Relaxed structures: R-3m MgAl2Se4(0001) on P42/mnm TiO2(110)

6 cells of MgAl2Se4(0001) on 4 of TiO2(110), with [10-10] along [1-10]; the film is strained by +1.8% and −3.3% in the plane and +0.8% along its normal. The learned potential PET-MAD placed the film on the substrate, for up to three pairs of terminations. DFT then relaxed up to 6 Å on each side of the interface, with the rest of the substrate held and the rest of the film rigid, and the same atoms of each slab alone.

The interface (24 Al, 12 Mg, 96 O, 48 Se and 48 Ti atoms), relaxed in r2SCAN+rVV10:
228
Lattice="0 6.4877 0 -11.8296 0 0 0 0 57.6" pbc="T T F"
O -11.819 6.484 6.946
O -8.862 6.484 6.946
O -5.905 6.484 6.946
O -2.947 6.484 6.946
Ti -10.333 0.003 8.008
Ti -7.375 0.003 8.008
Ti -4.418 0.003 8.008
Ti -1.461 0.003 8.008
O -10.346 2.026 8.074
O -7.389 2.026 8.074
O -4.431 2.026 8.074
O -1.474 2.026 8.074
O -10.345 4.46 8.08
O -7.387 4.46 8.08
O -4.43 4.46 8.08
O -1.473 4.46 8.08
Ti -11.826 3.245 8.402
Ti -8.869 3.245 8.402
Ti -5.911 3.245 8.402
Ti -2.954 3.245 8.402
O -8.872 0.003 9.485
O -5.915 0.003 9.485
O -2.957 0.003 9.485
O 0 0.003 9.485
O -8.872 3.242 10.199
O -5.915 3.242 10.199
O -2.957 3.242 10.199
O 0 3.242 10.199
Ti -11.818 6.487 11.337
Ti -8.861 6.487 11.337
Ti -5.903 6.487 11.337
Ti -2.946 6.487 11.337
O -10.351 1.298 11.446
O -7.394 1.298 11.446
O -4.436 1.298 11.446
O -1.479 1.298 11.446
O -10.352 5.187 11.445
O -7.394 5.187 11.445
O -4.437 5.187 11.445
O -1.48 5.187 11.445
Ti -10.351 3.243 11.557
Ti -7.394 3.243 11.557
Ti -4.437 3.243 11.557
Ti -1.479 3.243 11.557
O -8.872 3.244 12.733
O -5.915 3.244 12.733
O -2.957 3.244 12.733
O 0 3.244 12.733
O -8.872 0 13.437
O -5.915 0 13.437
O -2.957 0 13.437
O 0 0 13.437
Ti -10.351 0 14.707
Ti -7.394 0 14.707
Ti -4.436 0 14.707
Ti -1.479 0 14.707
O -10.351 1.974 14.707
O -7.394 1.974 14.707
O -4.436 1.974 14.707
O -1.479 1.974 14.707
Ti -8.872 3.244 14.707
Ti -5.915 3.244 14.707
Ti -2.957 3.244 14.707
Ti 0 3.244 14.707
O -10.351 4.514 14.707
O -7.394 4.514 14.707
O -4.436 4.514 14.707
O -1.479 4.514 14.707
O -8.872 0 15.977
O -5.915 0 15.977
O -2.957 0 15.977
O 0 0 15.977
O -8.872 3.244 16.681
O -5.915 3.244 16.681
O -2.957 3.244 16.681
O 0 3.244 16.681
Ti -8.872 0 17.951
Ti -5.915 0 17.951
Ti -2.957 0 17.951
Ti 0 0 17.951
O -10.351 1.27 17.951
O -7.394 1.27 17.951
O -4.436 1.27 17.951
O -1.479 1.27 17.951
Ti -10.351 3.244 17.951
Ti -7.394 3.244 17.951
Ti -4.436 3.244 17.951
Ti -1.479 3.244 17.951
O -10.351 5.218 17.951
O -7.394 5.218 17.951
O -4.436 5.218 17.951
O -1.479 5.218 17.951
O -8.872 3.244 19.221
O -5.915 3.244 19.221
O -2.957 3.244 19.221
O 0 3.244 19.221
O -8.872 0 19.925
O -5.915 0 19.925
O -2.957 0 19.925
O 0 0 19.925
Ti -10.351 0.056 21.111
Ti -7.393 0.057 21.111
Ti -4.436 0.059 21.112
Ti -1.479 0.058 21.111
O -10.353 1.949 21.189
O -7.392 1.949 21.189
O -4.434 1.95 21.196
O -1.481 1.95 21.196
O -10.349 4.543 21.203
O -7.396 4.543 21.203
O -4.438 4.543 21.196
O -1.477 4.543 21.196
Ti -11.828 3.289 21.29
Ti -8.872 3.287 21.291
Ti -5.915 3.291 21.29
Ti -2.957 3.295 21.289
O -8.872 0.014 22.473
O -5.915 0.004 22.473
O 0 0.004 22.473
O -2.958 6.482 22.473
O -8.873 3.223 23.148
O -5.915 3.241 23.148
O -0.001 3.24 23.148
O -2.958 3.259 23.149
Ti -8.873 6.484 24.276
Ti -5.915 6.484 24.277
Ti -2.958 6.483 24.277
Ti 0 6.483 24.277
O -10.353 1.215 24.609
O -7.392 1.215 24.608
O -4.435 1.214 24.572
O -1.481 1.214 24.572
Ti -10.351 3.238 24.608
Ti -7.393 3.239 24.608
Ti -4.435 3.239 24.608
Ti -1.479 3.239 24.608
O -10.35 5.267 24.563
O -7.396 5.267 24.564
O -4.438 5.266 24.601
O -1.477 5.266 24.6
O -5.915 3.243 25.678
O -2.958 3.199 25.68
O 0 3.244 25.678
O -8.872 3.29 25.678
Se -4.919 1.615 28.248
Se -10.837 4.906 28.216
Se -6.895 4.907 28.215
Se -2.952 4.921 28.221
Se -8.866 1.602 28.256
Se -0.984 1.616 28.25
Al -10.841 0.58 29.323
Al -6.892 0.58 29.323
Al -2.952 0.591 29.329
Al -8.866 3.833 29.254
Al -4.924 3.837 29.256
Al -0.98 3.839 29.256
Se -8.866 3.976 31.548
Se -4.923 3.977 31.549
Se -0.981 3.978 31.549
Se -10.84 0.734 31.602
Se -6.893 0.734 31.602
Se -2.952 0.736 31.607
Mg -8.866 1.77 33.02
Mg -4.923 1.77 33.02
Mg -0.98 1.77 33.02
Mg -10.838 5.013 33.02
Mg -6.895 5.013 33.02
Mg -2.952 5.013 33.02
Se -10.838 2.805 34.463
Se -6.895 2.805 34.463
Se -2.951 2.805 34.463
Se -8.866 6.049 34.463
Se -4.923 6.049 34.463
Se -0.98 6.049 34.463
Al -10.838 2.872 36.747
Al -6.895 2.872 36.747
Al -2.951 2.872 36.747
Al -8.866 6.116 36.747
Al -4.923 6.116 36.747
Al -0.98 6.116 36.747
Se -8.866 1.822 37.815
Se -4.923 1.822 37.815
Se -0.98 1.822 37.815
Se -10.838 5.066 37.815
Se -6.895 5.066 37.815
Se -2.951 5.066 37.815
Se -10.838 2.798 41.179
Se -6.895 2.798 41.179
Se -2.952 2.798 41.179
Se -8.866 6.042 41.179
Se -4.923 6.042 41.179
Se -0.98 6.042 41.179
Al -8.867 1.748 42.247
Al -4.924 1.748 42.247
Al -0.98 1.748 42.247
Al -10.838 4.992 42.247
Al -6.895 4.992 42.247
Al -2.952 4.992 42.247
Se -8.867 1.815 44.531
Se -4.923 1.815 44.531
Se -0.98 1.815 44.531
Se -10.838 5.059 44.531
Se -6.895 5.059 44.531
Se -2.952 5.059 44.531
Mg -10.838 2.851 45.975
Mg -6.895 2.851 45.975
Mg -2.952 2.851 45.975
Mg -8.866 6.095 45.975
Mg -4.923 6.095 45.975
Mg -0.98 6.095 45.975
Se -10.837 0.645 47.419
Se -6.894 0.645 47.419
Se -2.951 0.645 47.419
Se -8.866 3.889 47.419
Se -4.922 3.889 47.419
Se -0.979 3.889 47.419
Al -10.837 0.805 49.697
Al -6.894 0.805 49.697
Al -2.951 0.805 49.697
Al -8.866 4.049 49.697
Al -4.923 4.049 49.697
Al -0.979 4.049 49.697
Se -10.837 2.998 50.769
Se -6.894 2.998 50.769
Se -2.95 2.998 50.769
Se -8.865 6.242 50.769
Se -4.922 6.242 50.769
Se -0.979 6.242 50.769

The strained slab of R-3m MgAl2Se4(0001) alone (24 Al, 12 Mg and 48 Se atoms), relaxed in r2SCAN+rVV10:
84
Lattice="0 6.4877 0 -11.8296 0 0 0 0 35.84" pbc="T T F"
Se -8.863 1.61 6.649
Se -6.893 4.853 6.65
Se -4.922 1.609 6.651
Se -0.978 1.609 6.652
Se -10.837 4.854 6.651
Se -2.951 4.852 6.651
Al -10.835 0.56 7.721
Al -6.893 0.558 7.721
Al -2.95 0.557 7.721
Al -8.864 3.803 7.721
Al -4.923 3.801 7.72
Al -0.978 3.802 7.721
Se -10.835 0.739 9.999
Se -6.891 0.739 9.999
Se -2.949 0.739 9.998
Se -8.863 3.982 9.999
Se -4.92 3.982 9.999
Se -0.977 3.982 9.999
Mg -8.863 1.782 11.441
Mg -4.92 1.782 11.441
Mg -0.977 1.782 11.441
Mg -10.835 5.025 11.441
Mg -6.891 5.025 11.441
Mg -2.948 5.025 11.441
Se -10.834 2.817 12.885
Se -6.891 2.817 12.885
Se -2.948 2.817 12.885
Se -8.863 6.061 12.885
Se -4.92 6.061 12.885
Se -0.976 6.061 12.885
Al -10.834 2.884 15.169
Al -6.891 2.884 15.169
Al -2.948 2.884 15.169
Al -8.863 6.128 15.169
Al -4.92 6.128 15.169
Al -0.976 6.128 15.169
Se -8.863 1.834 16.237
Se -4.92 1.834 16.237
Se -0.976 1.834 16.237
Se -10.834 5.078 16.237
Se -6.891 5.078 16.237
Se -2.948 5.078 16.237
Se -10.835 2.81 19.601
Se -6.891 2.81 19.601
Se -2.948 2.81 19.601
Se -8.863 6.054 19.601
Se -4.92 6.054 19.601
Se -0.977 6.054 19.601
Al -8.863 1.76 20.669
Al -4.92 1.76 20.669
Al -0.977 1.76 20.669
Al -10.835 5.004 20.669
Al -6.892 5.004 20.669
Al -2.949 5.004 20.669
Se -8.863 1.827 22.953
Se -4.92 1.827 22.953
Se -0.977 1.827 22.953
Se -10.835 5.071 22.953
Se -6.892 5.071 22.953
Se -2.948 5.071 22.953
Mg -10.835 2.863 24.397
Mg -6.891 2.863 24.397
Mg -2.948 2.863 24.397
Mg -8.863 6.107 24.397
Mg -4.92 6.107 24.397
Mg -0.977 6.107 24.397
Se -10.834 0.657 25.841
Se -6.891 0.657 25.841
Se -2.947 0.657 25.841
Se -8.862 3.901 25.841
Se -4.919 3.901 25.841
Se -0.976 3.901 25.841
Al -10.834 0.817 28.119
Al -6.891 0.817 28.119
Al -2.947 0.817 28.119
Al -8.862 4.061 28.119
Al -4.919 4.061 28.119
Al -0.976 4.061 28.119
Se -10.833 3.01 29.191
Se -6.89 3.01 29.191
Se -2.947 3.01 29.191
Se -8.862 6.254 29.191
Se -4.918 6.254 29.191
Se -0.975 6.254 29.191
